Relaxed structures: amorphous Si68Al19Ca13 oxynitride with 40% N

A learned potential made each cell by melting and quenching, and DFT then relaxed it at 0 K.

A cell of the glass, with its volume free (Al8Ca5N24O35Si27), relaxed in r2SCAN+rVV10:
99
Lattice="10.9711 0 0 0 10.9711 0 0 0 10.9711" pbc="T T T"
Al 2.596 6.421 0.012
Si 1.948 9.444 0.32
N 3.562 10.062 0.381
Si 2.444 3.209 0.49
O 5.573 5.281 0.486
O 9.416 7.289 0.454
N 6.466 7.872 0.852
O 8.213 2.031 1.107
N 2.051 4.747 1.143
N 1.915 1.602 1.232
Si 5.347 6.686 1.213
N 3.664 6.87 1.52
Si 2.955 0.232 1.555
O 1.758 10.02 1.897
Si 9.384 6.924 2.055
O 8.7 5.477 2.328
Si 2.884 5.57 2.401
Si 7.821 1.718 2.648
O 10.905 6.989 2.564
O 4.006 0.63 2.676
Al 6.884 8.155 2.658
O 6.939 0.367 2.849
O 5.915 6.423 2.789
O 8.567 8.042 2.883
O 7.148 3.069 3.174
Ca 0.499 1.44 3.354
N 3.91 4.619 3.497
O 2.105 6.447 3.529
O 9.192 1.458 3.6
Al 8.071 4.469 3.565
Ca 3.303 8.575 3.609
Si 5.199 5.622 4.027
Si 0.697 7.219 3.972
O 1.283 3.585 4.129
N 6.06 8.988 4.052
Si 3.834 0.797 4.308
Si 6.557 10.613 4.305
N 1.134 8.693 4.46
O 2.447 10.865 4.519
Si 2.967 3.725 4.672
O 9.334 4.072 4.706
O 6.698 5.161 4.684
O 4.587 6.784 4.961
N 5.253 0.358 5.068
N 3.588 2.278 5.06
N 10.822 0.229 5.222
Si 9.245 0.778 5.207
N 0.145 6.192 5.208
O 7.96 10.734 5.175
Si 0.694 4.59 5.326
Si 1.097 10.098 5.32
Al 5.614 8.129 5.632
O 2.346 4.68 5.913
Si 9.195 3.69 6.293
N 8.896 1.998 6.435
Si 6.724 5.458 6.374
O 4.109 8.723 6.431
Al 4.705 1.474 6.484
O 5.21 4.785 6.617
N 6.692 7.107 6.744
N 10.766 4.327 6.82
Si 10.839 6.19 6.904
O 1.641 9.714 6.869
N 7.986 4.602 7.108
O 3.657 0.323 7.212
N 6.184 2.229 7.24
Ca 3.527 6.537 7.302
Si 3.216 9.799 7.286
O 9.663 7.11 7.465
Si 7.726 1.71 7.729
Si 5.28 3.549 7.766
N 3.705 2.967 7.914
O 1.118 6.476 7.903
O 7.666 0.088 7.983
Al 7.997 7.248 8.02
Ca 1.715 4.2 8.269
O 3.446 9.326 8.859
Al 7.686 4.35 9.002
N 5.894 4.3 9.109
N 8.276 2.543 9.227
N 8.198 8.616 9.227
Si 7.511 10.135 9.316
Si 3.505 2.262 9.414
Ca 10.617 8.089 9.415
O 7.973 6.062 9.464
O 4.213 0.86 9.645
N 3.457 5.721 9.571
O 5.922 9.94 9.674
N 1.768 2.429 9.864
Si 4.377 10.261 9.86
Si 4.699 4.697 10.201
O 1.015 10.536 10.411
O 8.268 0.041 10.468
Si 8.717 1.601 10.594
Al 7.822 7.453 10.648
Si 0.922 1.214 10.725
N 3.996 3.212 10.787
O 1.572 7.943 10.837
O 10.355 1.589 10.861

A cell of the glass, with its volume free (Al7Ca5N23O35Si27), relaxed in r2SCAN+rVV10:
97
Lattice="10.5949 0 0 0 10.5949 0 0 0 10.5949" pbc="T T T"
Si 4.984 1.251 0.067
O 8.059 3.034 0.11
Si 3.59 6.936 0.083
O 10.334 8.662 0.063
N 4.931 3.189 0.2
Si 8.972 9.609 0.287
Al 6.648 4.151 0.363
N 7.593 8.404 0.421
O 1.299 0.595 0.706
O 8.753 5.761 0.894
Al 5.631 8.961 0.872
O 0.712 5.216 1.43
Si 8.226 7.222 1.56
Al 1.56 3.66 1.679
O 3.37 6.886 1.699
O 9.158 10.431 1.661
N 4.91 1.183 1.811
Ca 1.24 8.186 1.836
Al 0.098 0.685 1.982
Si 9.933 5.746 2.114
Al 4.735 3.031 2.19
N 6.22 4.422 2.199
O 0.265 2.465 2.374
N 9.682 7.413 2.432
O 3.074 3.617 2.503
O 6.891 7.03 2.479
N 4.726 9.007 2.475
Si 4.598 0.039 3.107
Si 3.959 7.616 3.08
O 0.67 9.958 3.079
O 9.466 4.882 3.319
Si 6.176 5.806 3.299
O 8.188 2.618 3.435
Si 6.889 3.534 3.601
Al 9.826 3.259 3.715
O 2.485 7.867 3.804
N 3.11 0.39 3.86
N 4.763 6.45 4.036
N 5.409 2.863 4.09
Si 1.665 10.398 4.331
Ca 2.688 2.644 4.391
Ca 9.48 8.459 4.441
N 5.718 0.191 4.457
N 7.084 5.027 4.501
O 0.737 3.821 4.626
O 8.788 0.138 4.677
O 0.718 1.108 4.816
Si 5.515 1.697 5.293
Si 7.17 10.425 5.304
Si 2.063 7.697 5.443
Si 9.864 1 5.566
O 0.819 6.665 5.589
N 1.327 9.273 5.62
N 9.49 2.64 5.842
Si 4.326 6.195 5.767
N 7.314 8.848 5.775
O 3.649 4.646 5.903
Si 7.06 5.319 6.143
N 6.966 1.356 6.231
Si 0.385 3.591 6.179
O 4.212 2.077 6.306
N 3.401 7.434 6.375
O 5.709 6.056 6.62
O 8.265 6.312 6.617
O 1.828 2.984 6.747
Si 8.012 2.551 6.828
Si 3.421 3.394 6.923
O 7.185 3.922 6.925
N 9.706 8.178 6.916
N 10.058 0.277 7.04
Si 8.024 7.964 6.966
Si 0.265 9.368 6.958
Al 10.456 6.445 7.109
O 10.424 4.656 7.227
O 8.591 2.343 8.325
O 3.803 3.67 8.417
O 7.2 7.889 8.394
N 0.924 9.546 8.557
Si 10.396 0.38 8.694
Ca 3.73 9.461 8.749
N 0.376 6.614 8.861
O 0.751 1.648 9.02
Si 0.768 8.07 9.463
Ca 10.398 4.567 9.646
N 8.982 0.274 9.707
O 3.416 1.104 9.715
O 6.381 1.389 9.654
Si 7.939 1.738 9.706
Si 6.615 7.193 9.72
O 6.781 5.616 9.923
Si 3.577 3.867 10.016
O 3.391 5.475 10.122
Si 1.919 1.598 10.188
N 5.056 7.64 10.243
O 2.333 7.988 10.231
O 5.099 10.171 10.378
N 2.04 3.251 10.544

A cell of the glass, with its volume free (Al8Ca5N24O37Si28), relaxed in r2SCAN+rVV10:
102
Lattice="10.8445 0 0 0 10.8445 0 0 0 10.8445" pbc="T T T"
N 4.198 0.594 0.571
N 6.71 2.009 0.56
Si 4.633 5.233 0.938
O 6.339 5.524 0.97
N 3.943 6.835 0.954
O 1.636 8.076 1.125
N 10.488 0.608 1.268
N 0.162 3.509 1.383
O 9.893 8.716 1.373
O 7.871 10.539 1.603
Si 0.281 7.772 1.889
Si 7.273 1.153 1.951
O 10.678 6.226 2.038
Si 10.373 2.011 2.153
Si 4.445 0.206 2.265
Al 9.414 10.218 2.292
Si 4.39 7.713 2.363
N 8.627 2.176 2.491
Si 0.268 4.745 2.59
O 4.787 4.743 2.554
N 3.93 9.384 2.596
Si 6.307 5.572 2.661
N 5.875 0.916 2.931
O 3.255 1.152 3.001
N 5.933 7.212 2.991
O 0.724 8.382 3.419
N 0.469 1.833 3.563
N 7.283 4.619 3.605
Si 8.401 3.334 3.727
O 9.924 4.194 3.747
N 1.532 4.735 3.704
Al 2.516 8.876 3.71
Si 1.944 1.18 3.924
Ca 5.227 2.912 3.936
N 3.407 7.211 3.947
N 9.339 9.816 4.091
Al 5.254 7.604 4.638
O 2.041 10.475 4.643
Al 0.589 3.332 4.706
Si 2.517 5.747 4.685
Si 10.387 8.747 4.735
O 2.294 2.319 5.08
N 8.222 2.483 5.157
O 9.995 7.186 5.298
Ca 7.671 0.065 5.414
N 3.699 4.464 5.429
O 5.493 9.171 5.351
Ca 8.301 5.637 5.658
N 5.851 6.462 5.877
N 1.807 6.258 6.078
N 0.619 8.885 6.106
Si 3.092 3.066 6.271
Si 4.993 5.061 6.311
N 0.004 3.094 6.37
Si 0.506 7.155 6.431
Si 1.768 10.098 6.352
Si 9.24 2.667 6.482
O 4.272 2.023 6.621
O 6.066 3.892 6.571
O 3.234 9.453 6.694
Si 4.869 9.428 6.827
O 1.356 0.564 7.116
O 5.485 0.05 7.182
O 9.381 1.129 7.175
O 8.626 3.876 7.422
Si 5.853 6.842 7.581
O 2.304 3.162 7.661
Al 0.789 2.134 7.758
O 10.657 6.722 7.841
O 4.667 5.658 7.87
O 7.894 10.052 7.859
Si 4.58 1.146 7.967
Al 7.053 4.26 7.953
N 5.531 8.393 8.01
O 7.228 6.094 8.068
Si 8.862 0.331 8.524
O 3.442 0.343 8.793
Al 6.796 9.277 9.045
O 5.279 1.994 9.134
Ca 2.876 4.798 9.06
O 8.117 1.612 9.225
Si 0.41 6.444 9.352
N 0.284 2.093 9.638
O 6.841 3.992 9.606
N 1.995 6.842 9.584
N 9.911 10.363 9.604
O 0.342 4.798 9.672
O 6.14 10.543 9.959
O 7.767 8.246 10.058
Si 7.691 2.777 10.259
Ca 7.991 5.997 10.311
O 10.125 7.143 10.28
O 3.509 9.002 10.332
Si 3.181 10.584 10.307
Al 9.389 8.768 10.408
Si 0.147 0.55 10.485
Si 5.581 1.083 10.517
Si 10.662 3.49 10.515
O 1.61 10.692 10.546
O 9.014 3.667 10.641
O 3.993 4.238 10.784
Si 2.751 7.645 10.803

A cell of the glass, with its volume free (Al8Ca6N24O36Si27), relaxed in r2SCAN+rVV10:
101
Lattice="10.7809 0 0 0 10.7809 0 0 0 10.7809" pbc="T T T"
O 5.053 4.019 -0.001
Si 10.291 6.331 0.235
O 0.297 0.234 0.268
Si 1.454 3.16 0.308
Si 9.189 2.634 0.475
N 3.285 6.771 0.499
Si 4.72 7.577 0.627
Si 1.856 0.321 0.734
O 10.681 3.213 0.732
N 4.747 9.26 0.776
N 2.364 4.438 0.947
O 8.287 3.892 1.062
O 4.563 0.782 1.172
O 2.062 1.898 1.176
O 8.866 1.331 1.415
Si 2.135 6.105 1.537
N 0.417 6.41 1.578
Ca 8.049 9.099 1.596
O 5.682 6.902 1.828
Ca 3.981 2.837 1.966
Si 4.147 10.236 2.037
N 2.413 10.382 2.192
Si 9.425 1.105 2.936
Al 8.322 4.11 2.941
O 0.282 1.318 3.065
N 2.395 6.567 3.127
N 9.194 10.233 3.216
Si 6.242 6.371 3.296
N 6.629 4.724 3.355
O 7.625 7.341 3.356
O 4.968 10.059 3.406
Si 1.552 0.398 3.497
Al 0.421 6.096 3.474
O 5.286 1.924 3.586
O 8.866 2.509 3.644
O 3.956 4.227 3.806
N 9.454 5.335 3.774
Si 2.88 5.386 4.196
O 10.142 7.802 4.199
Al 5.562 3.538 4.301
O 0.98 9.849 4.282
Si 5.467 0.526 4.419
O 2.508 1.33 4.4
Si 8.813 6.758 4.35
Si 10.131 9.503 4.388
O 5.38 6.884 4.604
N 1.249 4.892 4.675
O 7.006 0.428 4.821
Ca 10.208 3.379 5.424
Ca 3.203 9.1 5.609
O 4.513 0.18 5.671
N 3.279 5.992 5.786
O 5.922 3.056 5.905
O 8.305 6.939 5.889
N 9.625 10.031 5.949
Al 2.185 1.851 6.067
Si 4.832 6.553 6.148
O 0.548 1.192 6.161
Al 7.952 10.745 6.173
Si 1.8 5.185 6.267
O 7.198 9.252 6.72
N 2.07 3.559 6.783
Si 0.248 10.507 6.813
N 1.29 9.18 6.916
O 5.834 5.654 7.02
O 4.715 7.928 7.041
Si 8.235 8.062 7.053
O 9.172 3.338 7.296
Al 5.867 3.967 7.336
N 0.846 6.204 7.254
Ca 5.339 0.883 7.518
O 2.761 0.956 7.527
O 7.748 1.089 7.518
Si 0.571 7.901 7.693
N 9.667 8.084 7.992
Si 8.314 2.454 8.286
N 4.431 3.181 8.275
Si 2.772 3.562 8.328
O 7.4 7.704 8.544
Al 5.625 8.226 8.545
O 0.286 0.272 8.556
Si 1.947 0.936 8.922
N 6.943 3.423 8.85
N 2.737 5.152 8.948
Si 1.285 5.974 8.899
O 5.143 9.837 9.029
O 1.143 7.587 9.269
N 1.819 2.592 9.459
Si 8.819 8.233 9.481
Si 5.465 2.917 9.585
N 9.129 1.861 9.731
O 0.073 5.352 9.848
Si 9.869 0.279 9.904
O 5.416 1.315 9.857
O 5.482 7.148 10.001
N 2.785 0.021 10.104
N 8.842 9.767 10.116
Ca 7.102 5.419 10.407
Si 4.571 10.668 10.378
Al 3.615 5.139 10.526
N 8.85 7.084 10.759

A cell of the glass, with its volume free (Al7Ca5N23O35Si27), relaxed in r2SCAN+rVV10:
97
Lattice="10.5687 0 0 0 10.5687 0 0 0 10.5687" pbc="T T T"
O 8.433 0.376 0.382
Si 3.344 5.197 0.369
O 2.468 3.832 0.491
Al 9.564 3.286 0.824
O 1.482 8.009 0.792
O 6.466 9.589 0.906
O 9.695 4.988 1.208
Al 4.646 9.449 1.168
Ca 6.889 1.883 1.286
N 4.681 0.985 1.428
O 7.199 6.398 1.396
N 0.127 10.316 1.644
Si 1.416 9.271 1.819
O 3.147 5.914 1.863
Si 8.545 5.727 2.055
N 2.966 9.808 2.065
O 5.04 7.992 2.176
N 9.405 2.199 2.301
Si 3.364 0.816 2.467
O 9.239 7.263 2.459
O 1.836 1.722 2.558
Si 10.497 0.971 2.784
Ca 7.187 8.39 2.778
Al 4.515 6.591 3.001
Si 2.195 5.621 3.28
O 2.552 4.094 3.414
N 8.139 4.776 3.429
O 1.188 8.42 3.364
O 0.617 5.949 3.456
O 5.434 5.271 3.575
Si 10.395 7.394 3.575
Al 8.565 2.921 3.718
N 6.615 2.593 3.783
N 3.828 1.604 3.918
Si 2.456 2.579 3.873
Si 6.605 4.335 4.095
N 3.108 6.657 4.21
N 0.003 0.598 4.375
Si 2.558 8.177 4.604
Si 5.357 1.728 4.749
O 3.923 9.051 4.716
N 9.677 7.848 5.011
O 5.784 0.155 5.058
O 1.586 2.661 5.212
O 9.535 2.997 5.17
N 6.789 8.281 5.271
Si 0.105 1.833 5.457
Si 5.37 9.212 5.597
O 6.946 4.351 5.748
Ca 9.132 5.025 6.045
Si 8.305 8.526 6.009
N 4.971 2.588 6.143
N 1.72 8.308 6.079
Si 0.132 7.519 6.4
O 0.546 5.969 6.512
O 8.395 10.096 6.474
Si 6.383 3.154 6.818
O 0.279 1.676 7.02
O 7.4 1.859 7.006
Ca 2.865 2.196 7.134
N 4.614 8.876 7.17
Si 2.814 8.998 7.25
N 9.21 7.731 7.361
N 2.528 0.009 7.551
Si 7.919 0.486 7.704
Ca 2.32 5.427 7.698
O 9.159 3.886 8.101
N 6.467 4.007 8.298
Al 10.192 2.471 8.414
O 3.779 3.936 8.37
O 1.278 3.54 8.531
O 2.337 8.043 8.574
O 9.157 0.916 8.679
Si 5.307 9.177 8.742
N 6.786 10.148 8.747
Si 9.019 7.281 9.03
Si 7.95 4.348 9.086
Si 2.383 0.012 9.187
Si 5.096 3.868 9.254
N 7.922 6.027 9.338
O 0.028 6.967 9.407
O 5.614 7.825 9.608
O 0.959 10.05 9.736
N 2.724 1.564 9.831
N 4.127 10.03 9.828
O 5.325 2.316 9.883
O 2.41 6.089 9.945
Si 1.489 7.451 9.855
Si 1.672 2.886 9.986
O 8.573 8.521 10.023
N 0.109 2.285 10.318
Si 7.556 9.775 10.271
Si 4.277 1.177 10.378
Al 6.373 6.419 10.363
Al 10.173 0.432 10.466
O 8.01 3.442 10.478
N 4.983 5.076 10.497

A cell of the glass, with its volume free (Al8Ca5N24O35Si27), relaxed in r2SCAN+rVV10:
99
Lattice="10.6394 0 0 0 10.6394 0 0 0 10.6394" pbc="T T T"
O 5.712 6.74 0.004
N 2.144 1.049 0.195
O 8.592 8.016 0.194
O 10.546 9.96 0.53
Si 8.851 6.455 0.769
Si 3.684 1.419 0.954
Si 5.968 9.865 0.982
Si 0.978 0.35 1.184
O 7.247 0.517 1.311
Si 7.085 2.232 1.365
Si 10.156 2.819 1.368
N 4.634 0.113 1.566
Si 6.036 6.882 1.576
N 0.5 4.123 1.719
O 7.61 6.231 1.824
O 10.17 6.654 1.833
N 6.362 8.544 1.982
Ca 8.724 9.521 1.999
O 1.895 9.998 2.037
O 3.102 2.445 2.083
O 8.546 2.882 2.11
N 0.04 1.35 2.193
N 5.898 2.453 2.565
Si 0.27 5.427 2.709
N 5.249 5.774 2.801
Al 5.278 0.739 3.206
O 1.855 6.026 3.313
Si 5.653 3.988 3.382
Si 2.296 10.127 3.558
Si 3.024 2.574 3.69
Al 8.546 3.559 3.804
O 2.701 8.614 3.822
O 3.357 0.766 3.861
Si 0.226 1.449 3.905
Al 3.764 5.61 3.968
N 9.955 4.947 4.064
Ca 7.392 6.484 4.086
N 4.08 3.801 4.152
O 8.843 9.317 4.311
N 1.485 2.583 4.37
N 6.99 4.203 4.397
Si 1.937 7.315 4.446
N 0.787 10.479 4.397
N 9.673 2.384 4.693
N 5.945 10.571 4.702
N 0.317 7.605 4.792
Si 0.236 3.658 4.936
Si 10.355 9.165 4.964
N 3.257 6.735 5.416
Al 7.369 9.651 5.363
O 6.872 7.989 5.85
Al 10.167 6.109 5.868
O 3.699 9.493 6.039
Si 4.913 10.621 6.026
O 4.164 1.448 6.088
N 0.643 4.624 6.215
O 8.385 6.016 6.15
O 10.298 9.567 6.539
O 7.988 0.012 6.649
Ca 1.672 0.061 6.679
Ca 7.08 3.773 6.734
Si 3.562 7.915 6.687
O 3.076 3.683 7.009
Si 7.301 6.894 7.019
O 2.037 8.25 7.243
Si 3.943 2.387 7.398
O 10.394 6.919 7.384
Si 1.714 4.416 7.49
O 5.535 10.34 7.507
Si 9.328 10.533 7.48
O 10.251 1.236 7.553
O 6.284 5.753 7.597
O 5.393 2.744 7.99
N 4.624 7.807 8.044
O 2.876 1.384 8.18
O 2.002 5.846 8.244
Si 1.09 7.251 8.162
O 8.637 3.451 8.33
O 7.677 7.715 8.334
Al 10.184 2.575 8.652
O 0.996 3.549 8.66
Si 5.094 9.33 8.727
O 1.196 10.247 8.892
Al 5.171 6.255 9.016
N 9.213 9.741 8.988
Si 2.563 0.345 9.397
O 4.425 4.778 9.46
Si 7.898 8.767 9.512
O 3.776 9.943 9.475
Al 5.349 3.358 9.709
N 0.759 7.728 9.723
Si 0.1 9.242 9.69
N 6.351 9.46 9.924
Si 8.476 3.759 9.973
Ca 0.856 5.272 10.312
N 9.057 5.294 10.293
O 4.437 2.086 10.383
N 9.717 2.564 10.421
N 6.974 3.189 10.595
